Relaxed structures from a DFT study of an N vacancy near the interface of Si3N4 on the polar faces of GaN

They can include metastable forms and reference structures, such as a clean host or a free molecule. Learned potentials proposed many of the starting structures, and made any amorphous part.

A reaction's end (Ga75H22N145Si50, charge +2), relaxed in r2SCAN:
292
Lattice="11.4786 0 0 -0.4415 11.4701 0 -0.2932 -0.2245 23.9293" pbc="T T T"
H 7.157 10.308 0.015
N 10.138 1.232 0.41
N 9.05 4.399 0.519
N 0.023 6.598 0.495
N 6.931 1.982 0.72
N 5.841 5.066 0.687
N 3.216 5.691 0.705
N 1.659 0.398 0.835
N 0.71 3.576 0.821
N 2.169 8.827 0.792
N 10.508 9.615 0.753
N 4.271 11.098 0.786
N 3.743 2.665 0.851
N 8.245 7.368 0.861
N 5.237 8.11 0.962
N 7.386 10.431 0.992
Ga 8.682 2.509 1.203
Ga 0.372 1.654 1.347
Ga 7.693 5.563 1.274
Ga 1.778 7.003 1.268
Ga 10.088 7.822 1.314
Ga 9.213 10.968 1.297
Ga 5.628 3.192 1.354
Ga 10.841 4.861 1.354
Ga 0.806 10.147 1.375
Ga 6.494 0.297 1.454
Ga 3.327 0.856 1.505
Ga 2.515 4.026 1.492
Ga 3.885 9.368 1.517
Ga 6.994 8.649 1.572
Ga 4.783 6.384 1.696
N 8.754 2.502 3.213
N 7.798 5.544 3.247
N 1.7 7.045 3.246
N 0.33 1.732 3.313
N 5.611 3.263 3.322
N 10.907 4.824 3.274
N 10.074 7.832 3.267
N 0.788 10.098 3.341
N 9.196 10.935 3.269
N 6.501 0.203 3.39
N 3.436 0.943 3.424
N 2.531 4.024 3.391
N 3.881 9.371 3.422
N 4.757 6.336 3.536
N 6.975 8.619 3.464
Ga 6.976 2.003 3.95
Ga 9.145 4.277 3.925
Ga 1.641 0.432 3.998
Ga 10.056 1.239 3.968
Ga 3.871 2.733 4.029
Ga 0.745 3.504 3.979
Ga 6.09 5.005 4.032
Ga -0.079 6.587 3.958
Ga 8.315 7.308 3.977
Ga 2.095 8.841 4.005
Ga 10.497 9.634 3.96
Ga 7.437 10.438 4.008
Ga 2.961 5.796 4.062
Ga 5.213 8.136 4.123
Ga 4.318 11.166 4.078
N 10.066 1.227 5.926
N 6.98 1.991 5.91
N 0.783 3.509 5.924
N 9.183 4.28 5.88
N -0.078 6.58 5.906
N 8.32 7.332 5.918
N 2.108 8.86 5.947
N 10.503 9.642 5.912
N 7.434 10.418 5.948
N 1.661 0.45 5.954
N 3.875 2.747 5.966
N 6.096 5.027 5.956
N 2.989 5.8 5.979
N 5.21 8.106 6.025
N 4.322 11.16 6.005
Ga 6.542 0.211 6.605
Ga 3.421 0.966 6.626
Ga 0.351 1.73 6.614
Ga 8.74 2.499 6.568
Ga 5.65 3.24 6.6
Ga 2.545 4.012 6.617
Ga 10.951 4.79 6.563
Ga 7.867 5.551 6.561
Ga 4.768 6.299 6.613
Ga 1.679 7.086 6.609
Ga 10.082 7.868 6.574
Ga 7.001 8.626 6.583
Ga 3.866 9.375 6.63
Ga 0.784 10.141 6.613
Ga 9.198 10.914 6.601
N 8.747 2.501 8.518
N 5.653 3.237 8.542
N 10.98 4.792 8.514
N 7.87 5.566 8.49
N 4.778 6.288 8.549
N 1.704 7.089 8.537
N 10.099 7.9 8.523
N 6.993 8.629 8.518
N 6.537 0.197 8.557
N 3.433 0.968 8.574
N 0.376 1.731 8.58
N 2.564 4.016 8.56
N 3.878 9.36 8.559
N 0.806 10.145 8.578
N 9.205 10.911 8.556
Ga 9.197 4.302 9.12
Ga -0.069 6.6 9.134
Ga 8.33 7.354 9.12
Ga 5.228 8.085 9.143
Ga 10.076 1.231 9.187
Ga 6.986 1.981 9.188
Ga 3.886 2.749 9.227
Ga 0.819 3.515 9.239
Ga 6.121 5.017 9.161
Ga 3.003 5.799 9.205
Ga 2.121 8.861 9.228
Ga 7.436 10.401 9.189
Ga 4.309 11.146 9.186
Ga 1.693 0.442 9.277
Ga 10.535 9.677 9.271
N 9.201 4.344 11.042
N 8.349 7.379 11.033
N 10.065 1.247 11.126
N 6.144 4.987 11.109
N 3.009 5.802 11.149
N -0.057 6.637 11.052
N 5.25 8.05 11.077
N 4.28 11.099 11.121
N 6.996 1.964 11.154
N 3.896 2.757 11.178
N 0.831 3.531 11.236
N 2.147 8.834 11.18
N 7.429 10.4 11.155
N 1.712 0.429 11.254
N 10.554 9.742 11.305
Ga 10.964 4.869 11.646
Ga 6.477 0.161 11.724
Ga 8.777 2.568 11.692
Ga 7.875 5.625 11.713
Ga 4.802 6.256 11.707
Ga 10.096 7.899 11.729
Ga 7.005 8.592 11.701
Ga 3.934 9.285 11.748
Ga 0.352 1.714 11.848
Ga 5.67 3.218 11.771
Ga 1.679 7.052 11.814
Ga 3.482 0.963 11.875
Ga 2.611 4.054 11.932
Ga 9.132 11.003 11.855
Ga 0.93 10.108 12
H 3.709 1.106 13.448
H 0.22 1.53 13.39
N 8.965 2.954 13.544
N 6.13 0.02 13.567
N 10.814 5.201 13.581
N 8.099 5.779 13.631
N 5.035 6.11 13.604
N 10.018 7.822 13.631
N 7.005 8.296 13.598
N 1.426 7.123 13.743
N 4.079 8.683 13.748
N 2.988 4.269 13.814
N 9.052 -0.004 13.929
N 5.613 3.139 13.879
H 0.012 4.54 13.989
N 1.598 9.815 13.96
H 6.59 3.397 14.072
Si 9.17 4.575 14.074
Si 8.42 7.422 14.145
H 4.28 9.625 14.12
Si 5.517 7.619 14.193
Si -0.196 6.836 14.258
H 0.495 2.681 14.447
Si 4.594 4.656 14.36
Si 2.407 8.333 14.482
H 9.356 10.968 14.468
Si 5.669 1.357 14.603
Si 6.994 11.177 14.627
Si 8.875 1.715 14.702
N 0.597 3.408 15.162
Si 0.942 10.612 15.248
N 7.307 1.38 15.306
Si 2.22 3.911 15.284
N 1.576 0.82 15.525
N 9.234 4.332 15.744
N 10.714 10.661 15.661
N 4.712 0.502 15.934
N 10.136 1.843 15.898
N 3.426 2.766 15.9
N 5.718 7.661 15.908
N 8.492 7.857 15.86
N -0.353 6.782 16.015
N 6.631 10.19 15.956
N 4.762 4.858 16.1
Si 10.646 3.465 16.16
N 2.833 8.031 16.186
Si -0.061 0.817 16.265
Si 3.076 1.194 16.29
H 9.085 5.131 16.344
N 1.999 5.246 16.433
Si 7.065 8.591 16.443
Si 9.838 7.582 16.884
Si 4.409 7.94 16.91
N 1.318 10.034 16.898
Si 5.298 10.877 16.926
Si 4.62 3.377 17.003
H 6.542 2.126 17.195
Si 3.498 5.408 17.218
Si 0.533 5.747 17.151
Si -0.337 10.202 17.278
N 4.269 9.59 17.539
N -0.38 4.2 17.614
Si 2.536 9.17 17.596
N 5.794 2.443 17.819
H 6.818 6.047 17.809
N 10.329 8.919 17.923
N -0.117 0.32 17.994
N 2.676 1.343 17.955
N 9.427 6.43 18.081
N 4.123 6.704 18.132
N 6.811 0.139 18.219
N 7.09 8.761 18.166
H 2.062 0.636 18.334
N 3.597 4.034 18.253
H 8.75 2.144 18.572
N 0.631 6.733 18.598
Si 7.947 5.981 18.748
Si 7.351 10.368 18.888
Si 2.807 2.723 18.952
Si 10.059 3.881 19.025
N 9.623 2.2 19.093
Si 5.78 1.283 19.179
N 8.347 4.421 19.315
N 2.136 8.846 19.342
Si 10.347 0.676 19.367
Si 10.591 6.491 19.371
N 8.971 10.666 19.487
Si 10.124 9.296 19.616
Si 6.519 8.114 19.721
Si 4.3 6.291 19.854
Si 1.625 7.267 19.935
N 4.997 -0.117 20.016
N 4.106 2.238 20.026
N 1.479 3.016 20.03
N 10.963 4.937 20.071
N 7.512 6.824 20.238
N 2.597 5.865 20.294
N 9.916 7.77 20.298
N 4.919 7.91 20.319
N 6.644 9.738 20.333
N 5.504 4.915 20.361
N 2.166 0.326 20.497
Si 7.255 4.221 20.631
Si 1.177 4.642 20.608
N -0.014 9.884 20.587
Si 1.727 10.056 20.577
N 6.493 2.557 20.702
Si 3.794 0.717 20.81
Si 4.788 9.697 20.838
Si 1.102 1.563 21.023
Si 4.886 3.439 20.956
N 10.965 0.923 21.071
H -0.385 10.689 21.105
Si 8.715 7.377 21.441
H 6.873 1.981 21.453
H 0.174 8.213 21.521
N 0.712 7.344 21.555
N 3.128 9.861 21.703
Si 7.258 10.069 21.922
N 8.345 0.28 22.167
N 0.796 4.796 22.321
N 9.539 6.017 22.307
N 8.204 8.723 22.316
N 4.009 3.682 22.416
N 5.527 10.133 22.434
N 4.069 0.947 22.482
Si 9.817 1.231 22.468
N 10.123 3.005 22.47
N 1.52 2.166 22.578
Si 8.946 4.364 22.632
Si -0.169 6.208 22.61
H 4.468 6.269 22.601
H 7.671 0.669 22.844
Si 0.321 3.324 23.026
Si 4.035 10.809 22.973
Si 3.204 2.272 23.087
Si 4.216 5.073 23.417
H 1.951 8.66 23.701
H 10.149 9.384 23.66
H 7.906 7.389 23.791
H 4.96 7.85 23.872

A reaction's end (Ga75H22N145Si50, charge +2), relaxed in r2SCAN:
292
Lattice="11.4786 0 0 -0.4415 11.4701 0 -0.2932 -0.2245 23.9293" pbc="T T T"
H 7.238 10.288 0.041
N 10.161 1.159 0.46
N 0.055 6.572 0.511
N 9.155 4.323 0.723
N 5.902 5.036 0.74
N 3.279 5.663 0.677
N 1.689 0.376 0.84
N 6.971 1.944 0.785
N 3.793 2.649 0.842
N 0.778 3.553 0.84
N 2.203 8.804 0.802
N 10.539 9.577 0.777
N 4.29 11.073 0.809
N 8.29 7.309 0.878
N 5.269 8.08 0.978
N 7.417 10.388 1.027
Ga 8.72 2.438 1.292
Ga 7.752 5.505 1.332
Ga 1.826 6.979 1.272
Ga 10.122 7.791 1.345
Ga 9.242 10.925 1.337
Ga 0.398 1.625 1.363
Ga 5.673 3.159 1.383
Ga 10.908 4.812 1.416
Ga 0.838 10.125 1.384
Ga 6.522 0.256 1.472
Ga 3.355 0.845 1.507
Ga 2.574 4.005 1.492
Ga 3.918 9.341 1.536
Ga 7.031 8.602 1.581
Ga 4.82 6.353 1.709
N 1.732 7.023 3.249
N 0.357 1.71 3.331
N 8.784 2.463 3.283
N 10.96 4.798 3.331
N 7.83 5.521 3.299
N 10.105 7.806 3.291
N 9.224 10.905 3.304
N 6.526 0.173 3.412
N 3.462 0.928 3.43
N 5.641 3.241 3.351
N 2.57 4.005 3.396
N 3.908 9.35 3.438
N 0.815 10.077 3.351
N 4.784 6.316 3.55
N 7.006 8.59 3.476
Ga 1.67 0.413 4.005
Ga 10.09 1.208 4.003
Ga 6.999 1.973 3.976
Ga 3.901 2.715 4.042
Ga 0.788 3.479 4
Ga 9.183 4.251 3.952
Ga -0.044 6.565 3.981
Ga 8.343 7.286 4.002
Ga 2.122 8.821 4.011
Ga 10.527 9.61 3.978
Ga 7.46 10.411 4.025
Ga 6.116 4.984 4.054
Ga 2.99 5.776 4.071
Ga 5.241 8.115 4.132
Ga 4.34 11.148 4.087
N 6.997 1.977 5.935
N 0.808 3.494 5.944
N 9.204 4.267 5.906
N -0.057 6.571 5.925
N 8.339 7.324 5.94
N 10.523 9.631 5.928
N 1.681 0.438 5.963
N 10.089 1.211 5.955
N 3.893 2.736 5.979
N 6.113 5.016 5.977
N 3.006 5.79 5.988
N 5.228 8.097 6.036
N 2.126 8.85 5.953
N 7.451 10.406 5.965
N 4.338 11.151 6.014
Ga 6.557 0.199 6.616
Ga 3.438 0.955 6.633
Ga 0.373 1.717 6.627
Ga 8.758 2.486 6.582
Ga 5.666 3.229 6.611
Ga 2.564 4.002 6.626
Ga 10.973 4.779 6.572
Ga 7.885 5.541 6.572
Ga 4.785 6.291 6.617
Ga 1.697 7.079 6.614
Ga 10.101 7.859 6.587
Ga 7.017 8.618 6.594
Ga 3.881 9.368 6.633
Ga 0.802 10.131 6.619
Ga 9.215 10.9 6.615
N 8.755 2.501 8.532
N 10.989 4.793 8.523
N 7.877 5.569 8.499
N 1.71 7.093 8.54
N 10.106 7.901 8.534
N 7 8.633 8.527
N 6.543 0.198 8.569
N 3.442 0.968 8.58
N 0.385 1.729 8.59
N 5.661 3.236 8.552
N 2.572 4.016 8.568
N 4.785 6.291 8.553
N 3.882 9.365 8.562
N 0.813 10.146 8.582
N 9.211 10.91 8.57
Ga 9.203 4.305 9.122
Ga -0.062 6.602 9.135
Ga 8.335 7.357 9.121
Ga 5.233 8.092 9.136
Ga 10.083 1.231 9.191
Ga 6.992 1.982 9.195
Ga 3.893 2.748 9.227
Ga 0.823 3.514 9.239
Ga 6.127 5.019 9.157
Ga 3.007 5.803 9.196
Ga 2.126 8.864 9.228
Ga 7.44 10.406 9.197
Ga 4.316 11.149 9.193
Ga 1.701 0.443 9.279
Ga 10.542 9.679 9.275
N 9.195 4.36 11.044
N 8.342 7.396 11.033
N 10.062 1.257 11.13
N 6.139 5.001 11.104
N 3.002 5.818 11.134
N -0.062 6.651 11.051
N 5.246 8.073 11.067
N 4.279 11.114 11.131
N 6.993 1.978 11.163
N 3.896 2.766 11.176
N 0.821 3.538 11.234
N 2.141 8.847 11.178
N 7.421 10.421 11.166
N 1.711 0.439 11.251
N 10.551 9.755 11.306
Ga 10.959 4.883 11.64
Ga 6.471 0.181 11.741
Ga 8.777 2.582 11.686
Ga 7.867 5.643 11.707
Ga 4.796 6.28 11.673
Ga 10.089 7.914 11.723
Ga 6.998 8.611 11.693
Ga 3.926 9.301 11.738
Ga 0.349 1.719 11.845
Ga 5.666 3.236 11.764
Ga 1.674 7.065 11.806
Ga 3.474 0.976 11.881
Ga 2.6 4.065 11.896
Ga 9.128 11.014 11.855
Ga 0.923 10.123 11.996
H 0.215 1.513 13.386
H 3.67 1.123 13.452
N 8.974 2.979 13.534
N 6.115 0.084 13.593
N 10.797 5.235 13.572
N 8.078 5.809 13.629
N 5.019 6.162 13.564
N 9.995 7.853 13.624
N 6.987 8.336 13.591
N 1.404 7.155 13.731
N 4.06 8.722 13.736
N 2.956 4.311 13.767
N 9.033 0.026 13.94
N 5.6 3.198 13.884
H -0.006 4.57 13.976
N 1.579 9.847 13.954
H 6.572 3.482 14.068
Si 9.156 4.606 14.058
Si 8.397 7.457 14.137
H 4.255 9.665 14.106
Si -0.218 6.869 14.245
Si 5.498 7.662 14.173
Si 4.547 4.724 14.307
H 0.472 2.669 14.406
Si 2.384 8.365 14.465
H 9.338 10.997 14.479
Si 5.684 1.431 14.624
Si 6.978 11.228 14.649
Si 8.878 1.746 14.693
N 0.577 3.409 15.108
Si 2.188 3.937 15.229
Si 0.924 10.633 15.248
N 7.315 1.441 15.326
N 1.566 0.839 15.53
N 9.217 4.345 15.723
N 10.698 10.683 15.661
N 3.419 2.789 15.832
N 8.46 7.909 15.849
N 10.128 1.859 15.902
N 5.694 7.707 15.889
N 4.742 0.614 15.995
N 4.654 4.961 16.028
N -0.393 6.818 16
N 6.611 10.251 15.986
Si 10.64 3.482 16.119
N 2.8 8.056 16.162
Si -0.07 0.833 16.278
Si 3.065 1.233 16.284
H 9.066 5.132 16.34
N 1.92 5.267 16.37
Si 7.034 8.637 16.439
Si 4.591 3.479 16.902
Si 9.803 7.623 16.866
Si 4.372 7.968 16.876
N 1.295 10.048 16.895
Si 5.267 10.921 16.95
H 6.719 2.49 17.127
Si 0.476 5.76 17.119
Si 3.399 5.447 17.161
Si -0.355 10.219 17.278
N 4.232 9.619 17.516
N 11.071 4.22 17.575
Si 2.506 9.181 17.598
N 6.003 2.908 17.737
H 6.749 6.195 17.842
N 2.672 1.354 17.942
N 10.314 8.934 17.92
N -0.13 0.328 18
N 9.384 6.472 18.056
N 4.036 6.728 18.078
N 3.526 4.028 18.157
N 7.043 8.796 18.161
N 6.744 0.182 18.269
H 2.065 0.637 18.313
H 8.894 2.035 18.301
N 0.602 6.712 18.587
Si 7.907 6.043 18.749
Si 2.801 2.726 18.943
Si 9.954 3.876 18.921
Si 7.318 10.374 18.918
N 9.598 2.184 19.025
N 8.219 4.377 18.98
Si 6.667 3.718 19.213
Si 10.553 6.512 19.322
N 2.107 8.834 19.343
Si 10.334 0.686 19.38
Si 5.816 1.101 19.448
N 8.945 10.675 19.474
Si 10.099 9.303 19.613
Si 6.487 8.104 19.713
Si 4.24 6.219 19.751
Si 1.604 7.249 19.928
N 4.052 2.188 20.048
N 1.433 3.008 19.989
N 5.394 4.79 20.007
N 10.814 4.926 20.038
N 4.49 11.233 20.101
N 7.508 6.849 20.236
N 2.548 5.826 20.251
N 4.885 7.843 20.29
N 9.905 7.769 20.287
N 6.478 2.447 20.378
N 6.617 9.713 20.354
N 2.13 0.286 20.503
Si 1.105 4.617 20.573
N -0.052 9.869 20.604
Si 1.689 10.017 20.606
Si 3.738 0.678 20.835
Si 5.011 3.367 20.923
Si 4.724 9.588 20.898
Si 1.093 1.559 21.017
N 10.954 0.918 21.065
H -0.407 10.696 21.098
H 9.793 5.466 21.366
Si 8.683 7.414 21.43
N 0.718 7.328 21.547
H 0.154 8.18 21.515
N 3.071 9.781 21.759
Si 7.229 10.053 21.95
N 8.344 0.229 22.176
N 9.589 6.003 22.249
N 0.75 4.763 22.284
N 8.204 8.725 22.344
N 4.164 3.644 22.405
N 4.062 0.892 22.492
Si 9.814 1.171 22.51
N 5.492 10.045 22.465
H 7.582 0.777 22.599
N 1.58 2.18 22.552
N 10.159 2.904 22.581
H 4.617 6.211 22.583
Si -0.115 6.206 22.655
Si 8.733 4.02 22.829
Si 0.338 3.285 23.048
Si 4.015 10.76 22.999
Si 3.268 2.268 23.072
Si 4.338 5.032 23.421
H 1.996 8.648 23.712
H 10.168 9.354 23.686
H 7.931 7.309 23.808
H 4.989 7.829 23.888

A reaction's end (Ga75H22N145Si50, charge +2), relaxed in r2SCAN:
292
Lattice="11.4786 0 0 -0.4415 11.4701 0 -0.2932 -0.2245 23.9293" pbc="T T T"
H 7.24 10.271 0.021
N 10.17 1.216 0.425
N 0.086 6.564 0.528
N 5.911 5.031 0.725
N 3.291 5.676 0.67
N 1.695 0.39 0.827
N 6.97 1.948 0.778
N 3.806 2.662 0.828
N 0.788 3.574 0.815
N 2.211 8.811 0.797
N 10.547 9.583 0.761
N 4.295 11.079 0.786
N 9.131 4.283 0.892
N 8.293 7.309 0.89
N 5.281 8.089 0.972
N 7.427 10.399 1.005
Ga 0.404 1.645 1.342
Ga 8.716 2.416 1.317
Ga 1.832 6.988 1.28
Ga 10.136 7.786 1.325
Ga 9.254 10.945 1.298
Ga 5.684 3.161 1.391
Ga 10.922 4.828 1.413
Ga 7.748 5.519 1.358
Ga 0.843 10.136 1.372
Ga 6.527 0.258 1.458
Ga 3.363 0.85 1.496
Ga 2.58 4.016 1.484
Ga 3.925 9.349 1.523
Ga 7.047 8.614 1.574
Ga 4.832 6.363 1.707
N 0.362 1.719 3.317
N 8.781 2.453 3.306
N 10.964 4.802 3.331
N 7.829 5.529 3.32
N 1.74 7.03 3.255
N 10.111 7.81 3.282
N 0.822 10.085 3.34
N 9.232 10.914 3.279
N 6.529 0.175 3.402
N 3.469 0.934 3.42
N 5.646 3.246 3.354
N 2.575 4.011 3.387
N 3.914 9.355 3.428
N 4.791 6.321 3.546
N 7.013 8.598 3.47
Ga 1.674 0.42 3.995
Ga 10.098 1.208 4.001
Ga 7 1.971 3.983
Ga 3.903 2.72 4.038
Ga 0.79 3.486 3.996
Ga 9.186 4.25 3.955
Ga -0.04 6.57 3.978
Ga 8.351 7.295 4.003
Ga 2.128 8.829 4.007
Ga 10.531 9.615 3.963
Ga 7.471 10.419 4.013
Ga 6.119 4.989 4.065
Ga 2.996 5.782 4.07
Ga 5.249 8.123 4.127
Ga 4.345 11.151 4.08
N 6.997 1.977 5.94
N 0.813 3.497 5.941
N 9.208 4.269 5.91
N -0.053 6.574 5.925
N 8.345 7.328 5.942
N 10.528 9.633 5.918
N 1.685 0.441 5.955
N 10.096 1.211 5.955
N 3.896 2.738 5.976
N 6.114 5.018 5.985
N 3.011 5.792 5.988
N 5.233 8.099 6.032
N 2.13 8.853 5.95
N 7.457 10.408 5.958
N 4.341 11.152 6.009
Ga 6.561 0.198 6.614
Ga 3.441 0.957 6.629
Ga 0.379 1.719 6.625
Ga 8.762 2.486 6.58
Ga 5.668 3.23 6.614
Ga 2.568 4.004 6.625
Ga 10.977 4.781 6.571
Ga 7.89 5.544 6.573
Ga 4.788 6.294 6.62
Ga 1.701 7.081 6.613
Ga 10.107 7.862 6.585
Ga 7.023 8.62 6.592
Ga 3.885 9.369 6.631
Ga 0.806 10.134 6.615
Ga 9.221 10.899 6.612
N 8.758 2.499 8.532
N 10.993 4.793 8.524
N 7.881 5.57 8.503
N 1.713 7.091 8.541
N 10.112 7.901 8.534
N 7.005 8.63 8.527
N 6.546 0.194 8.567
N 3.444 0.968 8.578
N 0.389 1.728 8.59
N 5.662 3.236 8.555
N 2.575 4.016 8.569
N 4.788 6.292 8.556
N 3.886 9.362 8.561
N 0.816 10.146 8.583
N 9.216 10.906 8.569
Ga 9.208 4.304 9.122
Ga -0.058 6.601 9.139
Ga 8.342 7.357 9.126
Ga 5.238 8.091 9.139
Ga 10.087 1.228 9.187
Ga 6.994 1.98 9.191
Ga 3.894 2.748 9.228
Ga 0.826 3.514 9.239
Ga 6.131 5.019 9.159
Ga 3.01 5.803 9.201
Ga 2.13 8.861 9.229
Ga 7.444 10.403 9.195
Ga 4.317 11.147 9.188
Ga 1.704 0.442 9.28
Ga 10.546 9.675 9.279
N 9.2 4.357 11.045
N 8.354 7.394 11.041
N 10.064 1.251 11.126
N 6.143 4.999 11.107
N 3.005 5.814 11.142
N -0.057 6.645 11.057
N 5.252 8.068 11.073
N 4.277 11.109 11.125
N 6.991 1.974 11.159
N 3.894 2.766 11.181
N 0.822 3.535 11.234
N 2.145 8.839 11.183
N 7.424 10.414 11.163
N 1.714 0.436 11.258
N 10.554 9.747 11.316
Ga 10.962 4.88 11.646
Ga 6.472 0.174 11.728
Ga 8.777 2.577 11.677
Ga 7.872 5.64 11.709
Ga 4.8 6.275 11.68
Ga 10.102 7.905 11.746
Ga 7.006 8.604 11.699
Ga 3.931 9.296 11.741
Ga 0.349 1.718 11.845
Ga 5.668 3.234 11.763
Ga 1.675 7.058 11.818
Ga 3.479 0.973 11.877
Ga 2.596 4.063 11.906
Ga 9.128 11.009 11.852
Ga 0.927 10.116 11.998
H 0.208 1.527 13.386
H 3.706 1.129 13.453
N 8.959 2.97 13.524
N 6.101 0.058 13.574
N 10.803 5.216 13.584
N 8.084 5.803 13.628
N 5.018 6.148 13.575
N 7 8.321 13.597
N 1.413 7.133 13.75
N 10.02 7.828 13.653
N 4.068 8.708 13.742
N 2.93 4.318 13.787
N 9.018 0.015 13.93
N 5.578 3.185 13.881
H -0.013 4.538 13.986
N 1.587 9.829 13.953
H 6.548 3.464 14.079
Si 9.155 4.593 14.053
H 4.263 9.652 14.11
Si 8.413 7.445 14.152
Si 5.509 7.648 14.179
Si 4.533 4.71 14.312
Si -0.2 6.837 14.291
H 0.449 2.66 14.438
Si 2.392 8.349 14.468
H 9.319 10.986 14.471
Si 5.649 1.403 14.598
Si 6.963 11.212 14.632
Si 8.851 1.736 14.681
N 0.552 3.395 15.146
Si 2.158 3.935 15.249
Si 0.92 10.615 15.24
N 7.285 1.426 15.307
N 1.544 0.825 15.5
N 9.206 4.332 15.714
N 10.696 10.655 15.661
N 3.375 2.768 15.823
N 10.102 1.835 15.883
N 5.706 7.69 15.897
N 8.481 7.899 15.86
N 4.711 0.583 15.975
N 4.65 4.929 16.041
N 6.596 10.229 15.96
Si 10.604 3.455 16.14
N -0.37 6.775 16.064
N 2.8 8.031 16.166
Si -0.09 0.817 16.252
Si 3.034 1.207 16.268
H 9.011 5.104 16.335
N 1.889 5.232 16.432
Si 7.051 8.63 16.439
Si 4.53 3.438 16.889
Si 9.819 7.605 16.899
Si 4.38 7.961 16.874
N 1.319 10.063 16.896
Si 5.264 10.902 16.933
H 6.594 2.355 17.155
Si 3.393 5.444 17.176
Si 0.432 5.671 17.219
Si -0.337 10.221 17.283
N 4.233 9.602 17.517
N 10.99 4.157 17.634
Si 2.505 9.157 17.596
N 5.855 2.716 17.779
N 2.638 1.363 17.929
H 6.68 6.366 17.878
N 10.385 8.908 17.932
N -0.132 0.346 17.979
N 9.363 6.474 18.075
N 4.034 6.73 18.082
N 6.756 0.183 18.223
N 3.522 4.029 18.16
N 7.083 8.823 18.153
H 2.077 0.627 18.334
H 8.721 1.88 18.262
N 8.015 4.347 18.614
Si 7.856 6.054 18.711
Si 9.709 3.814 18.827
N 0.551 6.425 18.819
Si 2.821 2.723 18.927
Si 7.339 10.403 18.889
N 9.428 2.116 18.96
Si 6.576 3.716 19.148
Si 10.307 0.695 19.344
Si 5.779 1.168 19.332
N 2.058 8.784 19.328
Si 10.415 6.374 19.45
N 8.97 10.666 19.448
Si 10.125 9.291 19.61
Si 4.354 6.307 19.75
Si 6.571 8.135 19.716
N 4.063 2.192 20.027
N 5.388 4.81 19.978
Si 1.57 7.22 20.001
N 4.496 11.269 20.028
N 1.551 3.115 20.055
N 10.142 4.81 20.154
N 7.548 6.845 20.248
N 6.467 2.473 20.344
N 9.935 7.779 20.302
N 4.956 7.897 20.263
N 6.646 9.764 20.334
N 2.739 5.93 20.391
N 2.133 0.314 20.492
N -0.043 9.901 20.602
Si 1.694 10.029 20.585
Si 3.754 0.677 20.815
Si 4.785 9.654 20.848
Si 5.017 3.376 20.901
Si 1.76 4.601 20.879
N 10.95 0.992 21.002
Si 1.098 1.59 21.012
H -0.402 10.73 21.084
Si 8.744 7.435 21.475
H 0.196 8.227 21.542
Si 9.145 4.458 21.647
N 0.764 7.379 21.606
N 3.105 9.83 21.705
Si 7.27 10.123 21.924
N 8.354 0.318 22.134
N 4.086 3.698 22.349
N 0.807 4.82 22.265
N 9.618 6.136 22.332
N 8.234 8.796 22.32
N 5.522 10.105 22.43
N 4.089 0.921 22.471
H 7.575 0.856 22.535
Si 9.805 1.292 22.469
N 1.59 2.207 22.546
N 10.201 3.021 22.485
H 4.646 6.229 22.591
Si -0.149 6.257 22.639
Si 0.339 3.32 23.022
Si 4.041 10.783 22.975
Si 3.271 2.27 23.067
Si 4.344 5.054 23.427
H 1.993 8.64 23.705
H 10.172 9.355 23.668
H 8.818 4.034 23.798
H 7.952 7.248 23.811
H 5.003 7.832 23.882
